Relaxed structures from a DFT study of these cases:
- the etch step (*Si)(*SiH)2SiF + F2(g) → (*SiH)2SiF2 + *SiF (F2 breaking the Si-Si back bond) on Si(110), with one H on each top Si atom
- the etch step F2(g) → F (on a further H) + F (on the site's own Si), with the surface's Si-Si (the named bond) and Si-H parted, which frees HF (the first reaction of F2 near the Si-Si back bond of (*Si)(*SiH)2SiF) on Si(110), with one H on each top Si atom

They can include metastable forms, forms that only their symmetry keeps from distorting, and reference structures, such as a clean host or a free molecule. Many lattices were held, and may come from another functional. Learned potentials proposed many of the starting structures, and made any amorphous part.

A slab (1 F, 23 H and 60 Si atoms), relaxed in r2SCAN+rVV10 with the first 24 atoms held:
84
Lattice="11.531 0 0 0 10.8715 0 0 0 25" pbc="T T F"
H 0 0.874 6
H 3.844 0.874 6
H 7.687 0.874 6
H 1.922 3.203 6
H 5.766 3.203 6
H 9.609 3.203 6
H 0 6.309 6
H 3.844 6.309 6
H 7.687 6.309 6
H 1.922 8.639 6
H 5.766 8.639 6
H 9.609 8.639 6
Si 0 0 7.214
Si 3.844 0 7.214
Si 7.687 0 7.214
Si 1.922 4.077 7.214
Si 5.766 4.077 7.214
Si 9.609 4.077 7.214
Si 0 5.436 7.214
Si 3.844 5.436 7.214
Si 7.687 5.436 7.214
Si 1.922 9.513 7.214
Si 5.766 9.513 7.214
Si 9.609 9.513 7.214
Si 0 1.359 9.127
Si 3.843 1.359 9.126
Si 7.688 1.359 9.127
Si 1.921 2.717 9.127
Si 5.766 2.716 9.123
Si 9.61 2.717 9.127
Si 0 6.795 9.126
Si 3.843 6.797 9.125
Si 7.687 6.797 9.125
Si 1.921 8.154 9.127
Si 5.765 8.154 9.127
Si 9.61 8.154 9.127
Si 0 -0.001 11.045
Si 3.842 -0.001 11.044
Si 7.688 -0.001 11.044
Si 1.921 4.077 11.044
Si 5.765 4.083 11.035
Si 9.61 4.076 11.044
Si -0.001 5.436 11.044
Si 3.842 5.436 11.041
Si 7.689 5.436 11.041
Si 1.922 9.512 11.045
Si 5.765 9.514 11.044
Si 9.609 9.512 11.045
Si 5.766 2.714 12.947
Si 0 1.359 12.964
Si 3.842 1.358 12.962
Si 7.689 1.358 12.962
Si 1.921 2.718 12.962
Si 9.609 2.718 12.963
Si -0.001 6.793 12.963
Si 3.846 6.796 12.958
Si 7.685 6.796 12.957
Si 1.921 8.152 12.963
Si 5.765 8.157 12.963
Si 9.61 8.152 12.964
Si 5.766 4.094 14.847
Si 1.92 4.083 14.873
Si 9.611 4.083 14.873
Si 0 5.426 14.873
Si 3.839 5.43 14.871
Si 7.693 5.43 14.871
Si 1.923 9.521 14.87
Si 5.765 9.526 14.873
Si 9.607 9.521 14.87
Si -0.001 10.86 14.87
Si 3.842 10.865 14.873
Si 7.687 10.866 14.874
H 0 0.86 16.084
H 3.838 0.868 16.083
H 7.692 0.869 16.084
H 1.92 3.212 16.086
H 9.611 3.212 16.087
H 0 6.3 16.085
H 3.848 6.304 16.083
H 7.684 6.305 16.083
H 1.92 8.648 16.083
H 5.766 8.65 16.083
H 9.609 8.648 16.084
F 5.767 3.134 16.154

A slab (3 F, 23 H and 60 Si atoms), relaxed in r2SCAN+rVV10 with the first 24 atoms held:
86
Lattice="11.531 0 0 0 10.8715 0 0 0 25" pbc="T T F"
H 0 0.874 6
H 3.844 0.874 6
H 7.687 0.874 6
H 1.922 3.203 6
H 5.766 3.203 6
H 9.609 3.203 6
H 0 6.309 6
H 3.844 6.309 6
H 7.687 6.309 6
H 1.922 8.639 6
H 5.766 8.639 6
H 9.609 8.639 6
Si 0 0 7.214
Si 3.844 0 7.214
Si 7.687 0 7.214
Si 1.922 4.077 7.214
Si 5.766 4.077 7.214
Si 9.609 4.077 7.214
Si 0 5.436 7.214
Si 3.844 5.436 7.214
Si 7.687 5.436 7.214
Si 1.922 9.513 7.214
Si 5.766 9.513 7.214
Si 9.609 9.513 7.214
Si 0.012 1.342 9.135
Si 3.851 1.349 9.125
Si 7.696 1.352 9.142
Si 1.928 2.708 9.119
Si 5.777 2.701 9.105
Si 9.619 2.712 9.137
Si 3.836 6.828 9.089
Si 7.687 6.791 9.135
Si 11.512 6.804 9.133
Si 1.906 8.155 9.125
Si 5.778 8.16 9.129
Si 9.586 8.177 9.147
Si 1.93 4.076 11.024
Si 5.748 4.088 10.98
Si 0.008 5.435 11.046
Si 3.849 5.451 10.959
Si 0.011 10.83 11.047
Si 3.859 10.831 11.023
Si 7.65 0.088 11.136
Si 9.611 4.083 11.051
Si 7.687 5.431 11.06
Si 1.953 9.457 11.081
Si 5.793 9.503 11.063
Si 9.584 9.543 11.081
Si 3.801 1.331 12.907
Si 11.463 1.353 12.923
Si 1.87 2.652 12.897
Si 9.569 2.754 12.989
Si 5.513 2.937 12.999
Si 3.993 6.653 12.965
Si 0.065 6.771 12.983
Si 7.755 6.782 12.994
Si 2.03 8.047 13.005
Si 5.825 8.126 12.981
Si 9.664 8.155 12.984
Si 7.536 1.545 13.073
Si 4.351 4.727 14.361
Si -0.001 0.012 14.832
Si 3.86 0 14.845
Si 2.146 3.96 14.806
Si 1.93 9.547 14.82
Si 7.655 0.047 14.891
Si 9.794 4.09 14.909
Si 0.244 5.378 14.872
Si 5.773 9.514 14.876
Si 9.595 9.576 14.859
Si 8.02 5.637 15.041
H 0.064 0.875 16.05
H 3.853 0.883 16.05
H 2.108 3.092 16.02
Si 6.009 4.848 15.985
H 8.45 6.701 15.998
H 9.752 3.203 16.11
H 0.25 6.244 16.09
H 5.762 8.653 16.097
H 1.849 8.785 16.121
H 9.591 8.766 16.111
H 7.661 0.821 16.166
H 2.69 7.506 16.313
F 3.224 6.74 16.403
F 6.2 3.356 16.541
F 5.718 5.729 17.278

A slab (3 F, 23 H and 60 Si atoms), relaxed in r2SCAN+rVV10 with the first 24 atoms held:
86
Lattice="11.531 0 0 0 10.8715 0 0 0 25" pbc="T T F"
H 0 0.874 6
H 3.844 0.874 6
H 7.687 0.874 6
H 1.922 3.203 6
H 5.766 3.203 6
H 9.609 3.203 6
H 0 6.309 6
H 3.844 6.309 6
H 7.687 6.309 6
H 1.922 8.639 6
H 5.766 8.639 6
H 9.609 8.639 6
Si 0 0 7.214
Si 3.844 0 7.214
Si 7.687 0 7.214
Si 1.922 4.077 7.214
Si 5.766 4.077 7.214
Si 9.609 4.077 7.214
Si 0 5.436 7.214
Si 3.844 5.436 7.214
Si 7.687 5.436 7.214
Si 1.922 9.513 7.214
Si 5.766 9.513 7.214
Si 9.609 9.513 7.214
Si 0 1.363 9.126
Si 3.838 1.359 9.122
Si 7.694 1.359 9.122
Si 1.921 2.723 9.13
Si 5.766 2.705 9.108
Si 9.611 2.723 9.13
Si 0 6.79 9.128
Si 3.842 6.795 9.135
Si 7.689 6.795 9.135
Si 5.765 8.148 9.122
Si 1.916 8.152 9.127
Si 9.615 8.151 9.127
Si 1.924 4.086 11.048
Si 5.766 4.082 11.004
Si 9.608 4.086 11.047
Si 1.906 9.507 11.046
Si 5.766 9.507 11.035
Si 9.626 9.507 11.046
Si 3.835 10.849 11.021
Si 7.697 10.848 11.021
Si 0.001 0.02 11.053
Si 0 5.443 11.055
Si 3.844 5.44 11.064
Si 7.688 5.44 11.063
Si 5.767 2.612 12.819
Si 3.821 1.321 12.939
Si 7.713 1.321 12.938
Si 0.001 1.405 12.965
Si 1.945 2.74 12.97
Si 9.589 2.74 12.97
Si 0 6.789 12.986
Si 3.854 6.803 12.988
Si 7.678 6.803 12.987
Si 1.921 8.157 12.973
Si 5.766 8.168 12.962
Si 9.611 8.157 12.973
F 5.767 3.563 14.154
Si 0.001 0.033 14.857
Si 1.967 4.088 14.898
Si 9.565 4.088 14.898
Si 0 5.391 14.883
Si 1.909 9.549 14.871
Si 5.767 9.527 14.875
Si 9.625 9.549 14.871
Si 3.846 10.866 14.876
Si 7.688 10.867 14.876
Si 3.709 5.675 15.055
Si 7.824 5.675 15.053
H 8.4 6.725 15.949
H 3.133 6.724 15.951
H 0.001 0.893 16.079
H 3.852 0.9 16.064
H 7.68 0.9 16.063
H 1.953 3.2 16.097
H 9.579 3.199 16.096
Si 5.767 5.186 16.125
H 0 6.267 16.094
H 5.768 8.639 16.077
H 1.866 8.71 16.103
H 9.668 8.711 16.104
F 5.768 3.725 16.773
F 5.768 6.165 17.398
